Relaxed surfaces of ZrSi (Cmcm)

Miller indices refer to the conventional cell with roughly a = 3.8 Å, b = 9.9 Å, c = 3.8 Å. A slab's termination, or an adsorbate's site, needn't be the most stable one. Unless it was free, the lattice is the bulk crystal's, which may come from another functional.

A (111) slab (12 Si and 12 Zr atoms), relaxed in r2SCAN:
24
Lattice="5.3176 0 0 1.3351 5.1535 0 0 0 28.7415" pbc="T T F"
Si 5.423 0.635 7.431
Zr 1.337 3.119 7.785
Si 3.954 2.439 8.145
Zr 2.673 0.022 8.279
Si 5.343 3.408 10.083
Zr 5.33 0.678 10.235
Zr 2.641 2.756 10.761
Si 2.584 0.019 10.967
Si 4.046 1.01 12.639
Zr 5.341 3.424 12.826
Zr 1.304 0.335 13.358
Si 2.594 2.752 13.519
Si 4.036 3.742 15.223
Zr 3.991 1.005 15.384
Zr 1.289 3.069 15.915
Si 1.249 0.33 16.102
Si 2.711 1.321 17.775
Zr 3.989 3.737 17.98
Zr 5.283 0.662 18.507
Si 1.287 3.085 18.659
Zr 2.622 1.318 20.462
Si 2.676 4.055 20.596
Zr 5.293 3.374 20.957
Si 5.19 0.705 21.311

A (010) slab (6 Si and 6 Zr atoms), relaxed in r2SCAN:
12
Lattice="3.7681 0 0 0 3.7607 0 0 0 27.8322" pbc="T T F"
Zr 0 2.82 7.679
Si 1.884 0.94 7.9
Si 1.884 2.82 9.719
Zr 0 0.94 10.354
Zr 1.884 2.82 12.474
Si 0 0.94 13.128
Si 0 2.82 14.705
Zr 1.884 0.94 15.358
Zr 0 2.82 17.478
Si 1.884 0.94 18.114
Si 1.884 2.82 19.932
Zr 0 0.94 20.153

A (131) slab (14 Si and 14 Zr atoms), relaxed in r2SCAN:
28
Lattice="5.3236 0 0 1.323 6.3773 0 0 0 28.223" pbc="T T F"
Zr 3.26 5.481 7.67
Si 0.675 1.618 7.759
Si 5.935 6.037 7.808
Zr 3.285 2.023 8.396
Zr 5.983 3.74 9.517
Si 3.321 4.207 9.982
Si 4.666 6.259 9.958
Zr 0.675 0.411 10.345
Zr 3.334 2.049 11.644
Si 0.674 2.568 12.048
Si 2.005 4.608 12
Zr 4.661 5.126 12.424
Zr 0.692 0.386 13.727
Si 3.348 0.905 14.149
Si 4.674 2.939 14.074
Zr 2.007 3.458 14.496
Zr 4.684 5.096 15.799
Si 2.025 1.276 16.175
Si 2.017 5.613 16.223
Zr 4.688 1.795 16.578
Zr 2.024 3.433 17.878
Si 6.024 6.014 18.241
Si 4.68 3.962 18.265
Zr 2.04 0.104 18.706
Zr 4.738 1.821 19.826
Si 3.41 4.184 20.415
Si 2.024 2.226 20.464
Zr 6.086 4.741 20.553

A (191) slab (22 Si and 22 Zr atoms), relaxed in r2SCAN:
44
Lattice="5.3236 0 0 -1.3547 12.9694 0 0 0 27.3618" pbc="T T F"
Zr 3.242 1.48 7.739
Si 0.587 1.833 8.094
Si 1.961 12.037 8.738
Zr -0.701 12.057 8.687
Si 1.996 3.602 8.981
Zr 4.618 3.656 9.738
Zr 1.993 9.564 9.694
Si -0.678 9.664 9.982
Si 4.614 1.014 10.093
Zr 1.966 1.283 10.645
Zr -0.674 7.023 10.691
Si 1.993 7.241 11.097
Si 0.655 11.553 11.07
Zr 1.987 4.544 11.55
Zr 3.315 11.768 11.66
Si 3.323 9.086 12.123
Si 4.656 4.802 12.18
Zr 4.658 2.104 12.614
Zr 0.646 9.338 12.679
Si 0.681 6.637 13.142
Si 1.994 2.342 13.209
Zr 0.641 12.597 13.637
Zr 3.338 6.895 13.725
Si 3.34 4.18 14.153
Si 3.298 12.855 14.22
Zr 0.676 4.419 14.747
Zr 3.334 10.155 14.683
Si 0.678 1.721 15.181
Si 0.656 10.407 15.238
Zr 0.664 7.724 15.702
Zr 3.347 1.979 15.812
Si 3.324 7.94 16.292
Si 1.987 12.251 16.265
Zr 3.368 5.24 16.717
Zr -0.67 12.47 16.67
Si 0.72 5.509 17.269
Si -0.666 9.828 17.38
Zr 0.716 2.867 17.624
Zr 1.987 9.928 17.667
Si 3.338 2.921 18.381
Si 2.019 7.455 18.624
Zr -0.643 7.435 18.674
Si 4.747 4.69 19.268
Zr 2.093 5.042 19.623

A (081) slab (18 Si and 18 Zr atoms), relaxed in r2SCAN:
36
Lattice="3.7681 0 0 1.8841 15.8432 0 0 0 25.4132" pbc="T T F"
Si 1.884 2.03 7.607
Zr 3.768 0.092 7.67
Si 1.884 4.328 8.36
Zr 3.768 6.206 8.573
Si 3.768 14.22 8.56
Zr 1.884 12.331 8.868
Si 1.884 0.698 9.631
Zr 3.768 2.714 9.619
Si 3.768 10.592 9.709
Zr 1.884 8.585 9.883
Si 3.768 12.975 10.819
Zr 1.884 14.966 10.816
Zr 1.884 5.111 11.052
Si 3.768 7.09 11.098
Si 3.768 9.388 11.942
Zr 1.884 11.365 11.953
Zr 1.884 1.549 12.227
Si 3.768 3.538 12.257
Si 3.768 5.827 13.156
Zr 1.884 7.815 13.186
Zr 3.768 13.843 13.461
Si 1.884 15.82 13.472
Si 3.768 2.275 14.315
Zr 1.884 4.253 14.362
Zr 3.768 10.242 14.598
Si 1.884 12.233 14.594
Zr 1.884 0.779 15.53
Si 1.884 14.616 15.704
Zr 3.768 6.651 15.794
Si 1.884 8.667 15.783
Zr 3.768 12.877 16.545
Zr 3.768 3.159 16.84
Si 1.884 10.988 16.854
Si 1.884 5.036 17.053
Zr 3.768 9.273 17.743
Si 1.884 7.335 17.806

A (190) slab (20 Si and 20 Zr atoms), relaxed in r2SCAN:
40
Lattice="3.7607 0 0 0 17.6706 0 0 0 25.1928" pbc="T T F"
Si 0.94 13.12 7.554
Zr 2.82 15.161 7.638
Si 2.82 9.125 8.033
Zr 0.94 7.299 8.283
Si 0.94 16.898 8.463
Zr 2.82 1.138 8.746
Si 2.82 12.764 9.014
Zr 0.94 10.741 9.137
Si 0.94 2.909 9.576
Zr 2.82 4.9 9.706
Zr 0.94 14.448 10.213
Si 2.82 16.413 10.169
Zr 2.82 8.418 10.735
Si 0.94 6.46 10.835
Si 2.82 2.409 11.233
Zr 0.94 0.412 11.266
Zr 2.82 12.045 11.675
Si 0.94 10.065 11.826
Si 2.82 6.039 12.34
Zr 0.94 4.013 12.357
Zr 2.82 15.7 12.836
Si 0.94 13.675 12.853
Si 2.82 9.648 13.367
Zr 0.94 7.668 13.518
Zr 2.82 1.631 13.927
Si 0.94 17.304 13.96
Si 2.82 13.254 14.358
Zr 0.94 11.296 14.458
Si 0.94 3.3 15.024
Zr 2.82 5.265 14.979
Zr 0.94 14.814 15.487
Si 2.82 16.805 15.616
Zr 2.82 8.973 16.056
Si 0.94 6.949 16.179
Zr 0.94 0.905 16.446
Si 2.82 2.815 16.73
Zr 2.82 12.415 16.91
Si 0.94 10.589 17.159
Zr 0.94 4.552 17.555
Si 2.82 6.593 17.639

A (171) slab (18 Si and 18 Zr atoms), relaxed in r2SCAN:
36
Lattice="5.3236 0 0 1.3124 10.5604 0 0 0 26.9472" pbc="T T F"
Zr 3.244 2.312 7.736
Si 0.589 2.705 8.052
Si 1.999 4.549 8.765
Zr 0.658 0.038 8.905
Si 3.317 0.041 9.046
Zr 4.62 4.68 9.505
Si 4.621 2.089 10.124
Zr 4.65 8.134 10.118
Si 1.989 8.4 10.52
Zr 1.972 2.404 10.648
Zr 1.988 5.747 11.225
Si 3.328 10.32 11.334
Si 4.653 6.06 11.826
Zr 4.665 0.053 11.905
Zr 4.659 3.414 12.525
Si 5.998 7.976 12.6
Si 1.994 3.72 13.095
Zr 3.332 8.296 13.161
Zr 2.002 1.057 13.786
Si 3.34 5.633 13.852
Si 4.66 1.377 14.347
Zr 5.999 5.939 14.422
Zr 5.993 9.3 15.042
Si 0.681 3.293 15.121
Si 3.319 9.593 15.614
Zr 3.347 3.606 15.722
Zr 3.362 6.949 16.299
Si 3.345 0.953 16.427
Zr 0.685 1.218 16.83
Si 6.037 7.263 16.824
Zr 0.714 4.672 17.443
Si 2.017 9.312 17.901
Zr 4.676 9.314 18.042
Si 3.335 4.804 18.183
Si 4.745 6.648 18.895
Zr 2.09 7.041 19.211

A (081) slab (18 Si and 18 Zr atoms), relaxed in r2SCAN:
36
Lattice="3.7681 0 0 1.8841 15.8432 0 0 0 24.7416" pbc="T T F"
Si 1.884 15.028 7.521
Zr 1.884 1.025 7.67
Si 1.884 9.155 7.828
Zr 3.768 7.214 7.894
Si 1.884 11.426 8.623
Zr 3.768 13.395 8.673
Si 1.884 5.496 8.82
Zr 3.768 3.488 8.996
Zr 3.768 9.846 9.85
Si 1.884 7.818 9.862
Si 1.884 1.963 10.185
Zr 1.884 15.807 10.163
Si 1.884 4.258 11.037
Zr 3.768 6.245 11.048
Zr 1.884 12.263 11.284
Si 3.768 14.228 11.324
Si 1.884 0.692 12.265
Zr 3.768 2.688 12.29
Zr 1.884 8.686 12.452
Si 3.768 10.682 12.477
Si 3.768 12.989 13.418
Zr 1.884 14.954 13.458
Zr 1.884 5.129 13.693
Si 3.768 7.116 13.705
Si 3.768 9.411 14.557
Zr 1.884 11.41 14.578
Zr 1.884 1.528 14.892
Si 3.768 3.556 14.88
Zr 1.884 7.887 15.745
Si 3.768 5.879 15.922
Zr 3.768 13.822 16.069
Si 1.884 15.792 16.118
Zr 1.884 4.16 16.848
Si 3.768 2.22 16.914
Zr 3.768 10.35 17.071
Si 1.884 12.19 17.221

A (190) slab (20 Si and 20 Zr atoms), relaxed in r2SCAN:
40
Lattice="3.7607 0 0 0 17.6706 0 0 0 26.2532" pbc="T T F"
Si 0.94 13.067 7.603
Zr 2.82 15.119 7.647
Si 0.94 16.851 8.474
Zr 2.82 1.098 8.759
Si 2.82 12.754 9.084
Zr 0.94 10.829 9.28
Si 0.94 2.871 9.495
Zr 2.82 4.761 9.806
Zr 0.94 14.419 10.242
Si 2.82 16.38 10.183
Si 0.94 6.53 10.604
Zr 2.82 8.506 10.737
Si 2.82 2.375 11.25
Zr 0.94 0.388 11.276
Zr 2.82 12.051 11.736
Si 0.94 10.079 11.852
Zr 0.94 4.038 12.326
Si 2.82 6.029 12.288
Si 0.94 13.673 12.897
Zr 2.82 15.681 12.86
Zr 0.94 7.648 13.393
Si 2.82 9.656 13.356
Zr 2.82 1.62 13.928
Si 0.94 17.301 13.965
Si 2.82 13.25 14.401
Zr 0.94 11.278 14.517
Si 0.94 3.284 15.004
Zr 2.82 5.271 14.978
Zr 0.94 14.823 15.517
Si 2.82 16.799 15.649
Zr 2.82 8.91 16.011
Si 0.94 6.95 16.07
Zr 0.94 0.897 16.447
Si 2.82 2.788 16.759
Zr 2.82 12.5 16.973
Si 0.94 10.575 17.169
Zr 0.94 4.56 17.494
Si 2.82 6.478 17.779
Zr 0.94 8.21 18.607
Si 2.82 10.263 18.65

A (151) slab (14 Si and 14 Zr atoms), relaxed in r2SCAN:
28
Lattice="5.3236 0 0 -1.3441 8.3073 0 0 0 26.0759" pbc="T T F"
Zr 3.256 3.594 7.728
Si 0.601 4.019 7.979
Si 2.003 5.958 8.394
Zr -0.702 6.195 9.098
Zr 0.645 1.459 9.205
Si 3.314 1.695 9.551
Si 4.643 3.747 10.129
Zr 1.983 4.133 10.596
Zr 1.986 7.511 10.649
Si -0.677 7.919 11.188
Si 2.011 1.619 11.667
Zr 4.674 2.009 12.187
Zr -0.659 5.407 12.296
Si 1.997 5.8 12.815
Si 3.337 7.795 13.261
Zr 0.67 8.188 13.78
Zr 2.004 3.279 13.889
Si 4.667 3.669 14.409
Si 0.687 5.676 14.888
Zr 3.349 6.084 15.427
Zr 4.695 1.155 15.48
Si 2.036 1.541 15.946
Si 3.364 3.593 16.525
Zr 0.709 3.829 16.871
Zr 0.713 7.4 16.978
Si 3.331 7.637 17.682
Si 0.754 1.269 18.097
Zr 3.422 1.694 18.348

A (061) slab (14 Si and 14 Zr atoms), relaxed in r2SCAN:
28
Lattice="3.7681 0 0 1.8841 12.3292 0 0 0 24.7605" pbc="T T F"
Si 3.768 0.87 7.552
Zr 3.768 11.275 7.787
Si 3.768 3.24 8.088
Zr 1.884 5.131 8.131
Si 1.884 9.647 8.867
Zr 3.768 7.65 9.21
Zr 1.884 1.75 9.488
Si 1.884 12.06 9.684
Si 1.884 6.266 10.559
Zr 3.768 4.283 10.693
Zr 3.768 10.613 11.014
Si 1.884 8.63 11.179
Si 1.884 2.826 12.04
Zr 3.768 0.835 12.183
Zr 3.768 7.187 12.577
Si 1.884 5.196 12.72
Si 3.768 11.722 13.582
Zr 1.884 9.739 13.747
Zr 3.768 3.74 14.067
Si 1.884 1.756 14.201
Si 3.768 8.291 15.076
Zr 1.884 6.273 15.272
Zr 3.768 0.372 15.551
Si 3.768 10.704 15.894
Zr 1.884 2.891 16.629
Si 3.768 4.783 16.673
Zr 1.884 9.077 16.974
Si 3.768 7.152 17.208
